Relaxed crystal structures

BeThN2 (I-42d), no spin, relaxed in PBE:
{"group": "I-42d", "cell": {"a": 5.428, "c": 6.556}, "sites": [["Be", "4a", 0, 0, 0], ["Th", "4b", 0, 0, 0.5], ["N", "8d", 0.1716, 0.25, 0.125]]}

UGeN (Cmcm), relaxed in PBE:
{"group": "Cmcm", "cell": {"a": 3.856, "b": 13.337, "c": 3.894}, "sites": [["U", "4c", 0, 0.1629, 0.25], ["Ge", "4c", 0, 0.444, 0.25], ["N", "4c", 0, 0.7479, 0.25]]}

UVN3 (Pnma), relaxed in PBE:
{"group": "Pnma", "cell": {"a": 5.585, "b": 7.422, "c": 5.272}, "sites": [["U", "4c", 0.0879, 0.25, 0.9821], ["V", "4b", 0, 0, 0.5], ["N", "4c", 0.4624, 0.25, 0.1185], ["N", "8d", 0.3101, 0.0593, 0.6839]]}
